Relaxed structures: C2/m NbSb2(20-1) on R-3m Sb2Te3(0001)

4 cells of NbSb2(20-1) on 7 of Sb2Te3(0001), with [010] along [10-10]; the film is strained by +2.6% and +1.4% in the plane and −0.9% along its normal. The learned potential PET-MAD placed the film on the substrate, for up to three pairs of terminations. DFT then relaxed up to 6 Å on each side of the interface, with the rest of the substrate held and the rest of the film rigid, and the same atoms of each slab alone.

The interface (24 Nb, 90 Sb and 63 Te atoms), relaxed in r2SCAN+rVV10:
177
Lattice="0 7.4168 0 -14.9872 -3.7084 0 0 0 57.6" pbc="T T F"
Te -12.841 0 6.878
Te -8.559 0 6.878
Te -4.277 0 6.878
Te -14.982 3.709 6.878
Te -10.7 3.709 6.878
Te -6.418 3.709 6.878
Te -2.136 3.709 6.878
Sb -12.842 -2.469 8.569
Sb -14.983 1.239 8.569
Sb -10.701 1.239 8.569
Sb -6.419 1.239 8.569
Sb -2.137 1.239 8.569
Sb -8.56 4.948 8.569
Sb -4.278 4.948 8.569
Te -14.985 -1.234 10.541
Te -10.703 -1.234 10.541
Te -6.421 -1.234 10.541
Te -12.844 2.474 10.541
Te -8.562 2.474 10.541
Te -4.28 2.474 10.541
Te -2.139 6.183 10.541
Sb -12.846 0 12.508
Sb -8.564 0 12.508
Sb -4.282 0 12.508
Sb 0 0 12.508
Sb -10.705 3.708 12.508
Sb -6.423 3.708 12.508
Sb -2.141 3.708 12.508
Te -12.846 -2.472 14.21
Te -10.705 1.236 14.21
Te -6.423 1.236 14.21
Te -2.141 1.236 14.21
Te -8.564 4.944 14.21
Te -4.282 4.944 14.21
Te 0 4.944 14.21
Te -10.705 -1.236 17.238
Te -6.423 -1.236 17.238
Te -12.846 2.472 17.238
Te -8.564 2.472 17.238
Te -4.282 2.472 17.238
Te 0 2.472 17.238
Te -2.141 6.181 17.238
Sb -12.846 0 18.939
Sb -8.564 0 18.939
Sb -4.282 0 18.939
Sb 0 0 18.939
Sb -10.705 3.708 18.939
Sb -6.423 3.708 18.939
Sb -2.141 3.708 18.939
Te -12.846 -2.472 20.913
Te -10.705 1.236 20.913
Te -6.423 1.236 20.913
Te -2.141 1.236 20.913
Te -8.564 4.944 20.913
Te -4.282 4.944 20.913
Te 0 4.944 20.913
Sb -10.705 -1.236 22.887
Sb -6.423 -1.236 22.887
Sb -12.846 2.472 22.887
Sb -8.564 2.472 22.887
Sb -4.282 2.472 22.887
Sb 0 2.472 22.887
Sb -2.141 6.181 22.887
Te -12.846 0 24.588
Te -8.564 0 24.588
Te -4.282 0 24.588
Te 0 0 24.588
Te -10.705 3.708 24.588
Te -6.423 3.708 24.588
Te -2.141 3.708 24.588
Te -12.846 -2.472 27.617
Te -10.705 1.236 27.617
Te -6.423 1.236 27.617
Te -2.141 1.236 27.617
Te -8.564 4.944 27.617
Te -4.282 4.944 27.617
Te 0 4.944 27.617
Sb -10.705 -1.236 29.318
Sb -6.423 -1.236 29.318
Sb -12.846 2.472 29.318
Sb -8.564 2.472 29.318
Sb -4.282 2.472 29.318
Sb 0 2.472 29.318
Sb -2.141 6.181 29.318
Te -4.276 -0.05 31.344
Te -12.836 0.006 31.256
Te -8.535 -0.012 31.302
Te -0.026 0 31.329
Te -10.721 3.715 31.283
Te -6.408 3.692 31.31
Te -2.141 3.693 31.299
Sb -10.659 1.257 33.243
Sb -8.551 4.916 33.248
Sb 0.001 4.975 33.231
Sb -12.858 -2.463 33.264
Sb -4.281 4.892 33.279
Sb -6.411 1.199 33.362
Sb -2.187 1.199 33.388
Te -12.801 2.492 34.925
Te -6.453 -1.294 34.994
Te -10.702 -1.23 34.954
Te -8.562 2.445 35.03
Te -0.022 2.46 35.041
Te -2.099 6.136 35.02
Te -4.306 2.387 35.142
Sb -6.596 3.901 37.942
Sb -14.031 -1.698 38.045
Sb -6.596 0.18 37.99
Sb -14.128 1.98 37.989
Sb -2.493 0.183 38.125
Sb -10.01 2.013 38.131
Sb -2.489 3.91 38.062
Sb -10.007 -1.709 38.168
Nb -4.587 2.029 38.896
Nb -4.576 5.722 38.939
Nb -12.077 0.197 38.962
Nb -12.082 3.844 38.962
Nb -7.548 -1.677 39.991
Nb -0.066 0.161 40.003
Nb -7.547 2.04 39.988
Nb -0.065 3.861 40.023
Sb -2.218 2.026 40.522
Sb -2.196 5.701 40.539
Sb -9.679 0.179 40.553
Sb -9.678 3.866 40.553
Sb -12.967 -1.696 40.982
Sb -5.475 0.184 40.962
Sb -12.989 2.021 40.99
Sb -5.478 3.882 40.959
Sb -14.858 -3.535 42.955
Sb -7.364 -1.681 42.955
Sb -14.858 0.173 42.955
Sb -7.364 2.028 42.955
Sb -10.624 0.161 43.281
Sb -3.131 2.015 43.281
Sb -10.624 3.87 43.281
Sb -3.131 5.724 43.281
Nb -12.745 -1.682 43.906
Nb -5.251 0.172 43.906
Nb -12.745 2.026 43.906
Nb -5.251 3.881 43.906
Nb -8.261 0.172 45.032
Nb -0.767 2.026 45.032
Nb -8.261 3.88 45.032
Nb -0.767 5.734 45.032
Sb -10.38 -1.681 45.657
Sb -2.886 0.173 45.657
Sb -10.38 2.027 45.657
Sb -2.886 3.881 45.657
Sb -13.643 0.171 45.983
Sb -6.149 2.026 45.983
Sb -13.643 3.88 45.983
Sb -6.149 5.734 45.983
Sb -8.068 0.175 47.947
Sb -0.575 2.029 47.947
Sb -8.068 3.884 47.947
Sb -0.575 5.738 47.947
Sb -11.342 -1.684 48.337
Sb -3.849 0.17 48.337
Sb -11.342 2.025 48.337
Sb -3.849 3.879 48.337
Nb -13.448 0.171 48.887
Nb -5.955 2.025 48.887
Nb -13.448 3.88 48.887
Nb -5.955 5.734 48.887
Nb -8.968 -1.681 49.938
Nb -1.474 0.173 49.938
Nb -8.968 2.027 49.938
Nb -1.474 3.881 49.938
Sb -11.075 0.166 50.752
Sb -3.581 2.02 50.752
Sb -11.075 3.874 50.752
Sb -3.581 5.729 50.752
Sb -14.449 -1.684 50.971
Sb -6.956 0.171 50.971
Sb -14.449 2.025 50.971
Sb -6.956 3.879 50.971

The strained slab of C2/m NbSb2(20-1) alone (24 Nb and 48 Sb atoms), relaxed in r2SCAN+rVV10:
72
Lattice="0 7.4168 0 -14.9872 -3.7084 0 0 0 26.88" pbc="T T F"
Sb -14.08 -1.681 6.924
Sb -6.586 0.173 6.924
Sb -14.08 2.027 6.924
Sb -6.586 3.881 6.924
Sb -9.994 -1.676 7.088
Sb -2.5 0.178 7.088
Sb -9.994 2.032 7.088
Sb -2.5 3.886 7.088
Nb -12.099 0.171 7.93
Nb -4.605 2.026 7.93
Nb -12.099 3.88 7.93
Nb -4.605 5.734 7.93
Nb -7.531 -1.678 8.976
Nb -0.038 0.177 8.976
Nb -7.531 2.031 8.976
Nb -0.038 3.885 8.976
Sb -9.68 0.168 9.481
Sb -2.187 2.022 9.481
Sb -9.68 3.876 9.481
Sb -2.187 5.731 9.481
Sb -12.97 -1.678 9.954
Sb -5.476 0.176 9.954
Sb -12.97 2.03 9.954
Sb -5.476 3.884 9.954
Sb -14.858 -3.531 11.926
Sb -7.364 -1.677 11.926
Sb -14.858 0.177 11.926
Sb -7.364 2.031 11.926
Sb -10.625 0.165 12.253
Sb -3.131 2.019 12.253
Sb -10.625 3.873 12.253
Sb -3.131 5.728 12.253
Nb -12.745 -1.678 12.877
Nb -5.251 0.176 12.877
Nb -12.745 2.03 12.877
Nb -5.251 3.884 12.877
Nb -8.261 0.175 14.003
Nb -0.767 2.03 14.003
Nb -8.261 3.884 14.003
Nb -0.767 5.738 14.003
Sb -10.38 -1.678 14.628
Sb -2.886 0.177 14.628
Sb -10.38 2.031 14.628
Sb -2.886 3.885 14.628
Sb -13.643 0.175 14.955
Sb -6.149 2.029 14.955
Sb -13.643 3.884 14.955
Sb -6.149 5.738 14.955
Sb -8.068 0.179 16.918
Sb -0.575 2.033 16.918
Sb -8.068 3.887 16.918
Sb -0.575 5.742 16.918
Sb -11.342 -1.68 17.308
Sb -3.849 0.174 17.308
Sb -11.342 2.028 17.308
Sb -3.849 3.882 17.308
Nb -13.448 0.175 17.858
Nb -5.955 2.029 17.858
Nb -13.448 3.883 17.858
Nb -5.955 5.738 17.858
Nb -8.968 -1.677 18.91
Nb -1.474 0.177 18.91
Nb -8.968 2.031 18.91
Nb -1.474 3.885 18.91
Sb -11.075 0.17 19.723
Sb -3.581 2.024 19.723
Sb -11.075 3.878 19.723
Sb -3.581 5.732 19.723
Sb -14.449 -1.68 19.942
Sb -6.956 0.174 19.942
Sb -14.449 2.029 19.942
Sb -6.956 3.883 19.942
